Relaxed surfaces of MnVO4 (Cmcm)

Miller indices refer to the conventional cell with roughly a = 5.6 Å, b = 8.6 Å, c = 5.9 Å. A slab's termination, or an adsorbate's site, needn't be the most stable one. Unless it was free, the lattice is the bulk crystal's, which may come from another functional.

A (011) slab (10 Mn, 40 O and 10 V atoms, net moment 4 μB), relaxed in r2SCAN:
60
Lattice="5.6005 0 0 0 10.3403 0 0 0 26.4465" pbc="T T F"
O 0 4.857 7.096
O 0 10.204 7.339
O 1.41 2.32 7.539
O 4.19 2.32 7.539
V 0 1.435 7.975
Mn 2.8 3.172 8.423
Mn 0 8.617 8.416
V 0 5.103 8.652
O 0 6.767 8.888
O 1.553 4.375 9.364
O 4.048 4.375 9.364
O 0 1.225 9.691
O 2.8 6.996 9.686
O 2.8 1.622 9.796
O 1.306 9.307 9.929
O 4.294 9.307 9.929
V 2.8 8.457 10.403
Mn 2.8 5.079 10.667
Mn 0 10.224 10.933
V 2.8 1.675 11.413
O 2.8 3.248 11.833
O 1.268 0.857 12.018
O 4.333 0.857 12.018
O 0 3.402 11.989
O 1.484 5.756 11.958
O 4.116 5.756 11.958
O 2.8 8.255 12.071
O 0 8.826 12.219
V 0 4.932 12.533
Mn 0 1.654 13.223
Mn 2.8 6.824 13.223
V 0 8.715 13.914
O 0 4.822 14.227
O 1.268 2.45 14.429
O 4.333 2.45 14.429
O 2.8 5.393 14.376
O 1.484 7.892 14.489
O 4.116 7.892 14.489
O 0 10.245 14.457
O 2.8 0.059 14.614
V 2.8 1.632 15.033
Mn 0 3.424 15.513
Mn 2.8 8.568 15.78
V 2.8 5.19 16.044
O 1.306 4.34 16.518
O 4.294 4.34 16.518
O 2.8 1.685 16.651
O 0 2.082 16.755
O 2.8 6.651 16.76
O 1.553 9.272 17.082
O 4.048 9.272 17.082
O 0 6.88 17.558
V 0 8.544 17.795
Mn 2.8 0.135 18.024
Mn 0 5.03 18.03
V 0 1.872 18.471
O 1.41 0.987 18.907
O 4.19 0.987 18.907
O 0 3.443 19.108
O 0 8.79 19.351

A (112) slab (10 Mn, 40 O and 10 V atoms), relaxed in r2SCAN with the first 22 atoms held:
60
Lattice="5.1013 0 0 -1.0473 11.0387 0 0 0 27.9432" pbc="T T F"
V 2.591 0.669 11.83
O 2.273 8.418 11.983
O 1.455 5.716 12.125
O 4.278 0.056 12.213
O 0.246 3.059 12.24
O 1.781 0.912 13.224
O 2.851 3.914 13.251
O -0.476 9.293 13.338
O 3.808 6.591 13.481
V 4.537 3.301 13.633
Mn 0 0 13.972
Mn 2.027 5.519 13.972
V -0.483 7.737 14.31
O 0.246 4.447 14.463
O 4.53 1.746 14.605
O 1.203 7.125 14.693
O 2.273 10.127 14.72
O 3.808 7.98 15.703
O -0.224 10.982 15.73
O 2.599 5.323 15.818
O 1.781 2.621 15.961
V 1.463 10.37 16.113
O 3.985 10.484 7.109
O 3.061 0.848 8.359
V 4.615 0.094 8.499
O 3.587 3.513 8.452
O -0.522 6.232 8.616
Mn 2.136 2.34 8.91
O 0.589 1.335 8.995
Mn 3.909 7.786 9.237
V 4.55 4.596 9.323
O 2.197 7.117 9.643
O 1.122 3.948 9.67
O 3.546 9.623 9.661
O 3.779 4.818 10.741
O -0.17 7.889 10.895
O 2.629 2.238 10.967
O 0.714 10.576 10.974
V 1.481 7.264 11.169
Mn 1.988 3.926 11.468
Mn 4.106 9.541 11.499
Mn -0.052 1.498 16.444
Mn 2.066 7.113 16.475
V 2.573 3.775 16.774
O 3.34 0.463 16.97
O 4.224 3.15 17.048
O 1.425 8.801 16.976
O 0.275 6.221 17.203
O 0.508 1.416 18.282
O 1.857 3.922 18.3
O 2.932 7.091 18.273
V -0.496 6.443 18.62
Mn 0.145 3.253 18.706
O 3.465 9.704 18.948
Mn 1.918 8.699 19.034
O 4.576 4.807 19.327
V -0.561 10.945 19.444
O 0.467 7.526 19.491
O 0.993 10.191 19.584
O 0.069 0.554 20.834

A (121) slab (16 Mn, 64 O and 16 V atoms), relaxed in r2SCAN:
96
Lattice="8.097 0 0 -0.3495 11.7544 0 0 0 27.6155" pbc="T T F"
O 4.114 1.969 7.135
O 3.96 11.06 7.722
V 3.678 0.921 8.228
O 1.936 0.905 8.346
O 5.789 8.897 8.495
O 6.501 6.047 8.71
O 2.326 8.382 8.663
O 2.009 5.636 8.873
V 5.062 10.296 8.875
Mn 0.444 0.148 8.988
Mn 0.149 5.803 9.015
O 6.314 11.65 9.053
O 0.491 10.191 9.263
O 4.452 1.311 9.801
V 1.28 8.764 9.781
O -0.002 7.501 9.886
Mn 6.126 7.265 9.974
O -0.045 4.238 10.063
O 3.947 4.108 10.191
V 3.124 5.593 10.171
O 4.225 6.979 10.201
Mn 6.248 1.298 10.291
O 0.051 1.466 10.342
O 4.203 10.02 10.282
O 6.013 2.844 11.385
O 2.11 8.873 11.37
Mn 4.087 2.816 11.527
V 7.154 4.293 11.481
O 6.277 5.65 11.46
O 2.191 5.638 11.583
O 5.896 8.489 11.623
Mn 3.969 8.648 11.571
O 2.189 2.715 11.73
O 1.617 11.663 11.712
V 1.125 1.343 11.786
O 5.785 11.678 11.782
O 4.217 1.462 12.841
O 0.115 4.459 12.904
Mn 2.009 4.453 13.039
Mn 1.763 10.268 13.044
O 3.65 10.41 13.033
V 5.096 0.043 13.054
O 0.145 1.312 13.124
O 3.912 4.31 13.126
O 3.727 7.525 13.148
V 6.908 8.673 13.1
O -0.143 10.102 13.094
O 7.853 7.315 13.224
O 1.831 8.924 14.391
O 6.121 0.175 14.489
O 1.792 3.174 14.492
O 1.73 6.138 14.521
V 2.777 7.567 14.516
O 5.958 8.714 14.467
Mn 8.025 0.033 14.577
V 4.938 4.443 14.562
O 6.034 5.83 14.582
Mn -0.175 5.972 14.571
O 1.822 0.027 14.712
O 5.817 3.023 14.775
V 0.812 3.142 15.829
O 3.9 4.562 15.833
O 7.844 1.77 15.885
O -0.03 4.577 15.903
Mn 5.715 7.592 16.044
O 3.788 7.751 15.993
O 7.493 10.602 16.033
V 2.88 0.193 16.135
Mn 5.947 1.67 16.088
O 4.021 1.642 16.231
O 7.574 7.367 16.245
O 3.407 10.59 16.156
O 1.886 3.02 17.273
Mn 3.786 3.188 17.324
O 5.481 6.22 17.333
O 6.087 0.377 17.424
O 5.46 9.261 17.414
V 6.561 10.647 17.444
O 1.982 0.248 17.553
Mn 3.558 8.975 17.641
O 1.589 8.739 17.729
O 5.582 3.175 17.815
V 0.307 7.476 17.834
O 1.097 6.049 18.352
Mn 1.493 4.337 18.628
O 3.37 4.59 18.562
Mn 1.438 10.437 18.601
V 4.623 5.943 18.741
O 7.675 10.603 18.742
O 3.184 10.192 18.906
O 7.358 7.858 18.952
O 3.895 7.342 19.121
O 0.001 3.58 19.269
V 6.356 3.564 19.387
O 5.724 5.18 19.893
O 5.92 2.516 20.48

A (111) slab (6 Mn, 24 O and 6 V atoms, net moment 1 μB), relaxed in r2SCAN with the first 12 atoms held:
36
Lattice="5.1013 0 0 2.027 7.4907 0 0 0 24.5357" pbc="T T F"
O 2.599 5.634 10.935
Mn 0 0 10.954
O 4.53 1.857 10.974
O 1.781 3.132 11.963
O 5.348 6.878 11.962
V 2.591 4.487 12.367
O 0.824 0.529 12.633
Mn 5.101 2.283 12.782
O 4.278 4.036 12.931
V 2.51 0.078 13.197
O 3.321 1.433 13.6
O 1.781 5.178 13.601
O 2.531 1.035 7.457
O 1.502 4.598 7.488
Mn 1.853 2.792 7.637
O 5.176 2.27 8.223
O 3.535 6.01 8.344
V 4.531 7.349 8.709
Mn 2.014 5.21 9.058
O 2.94 3.515 9.179
O 6.246 6.895 9.255
V 4.583 3.021 9.582
O 5.554 4.343 9.863
O 1.764 0.6 9.965
O 4.718 6.482 14.616
O 5.788 2.804 14.656
Mn 5.283 4.687 14.659
O 3.962 4.339 15.911
Mn 5.581 7.445 16.12
O 1.907 0.84 16.239
V 0.858 2.131 16.306
O 6.683 5.944 16.29
O 4.507 1.423 16.821
V 2.677 4.779 17
O 1.559 3.344 17.319
O 3.296 5.363 18.33
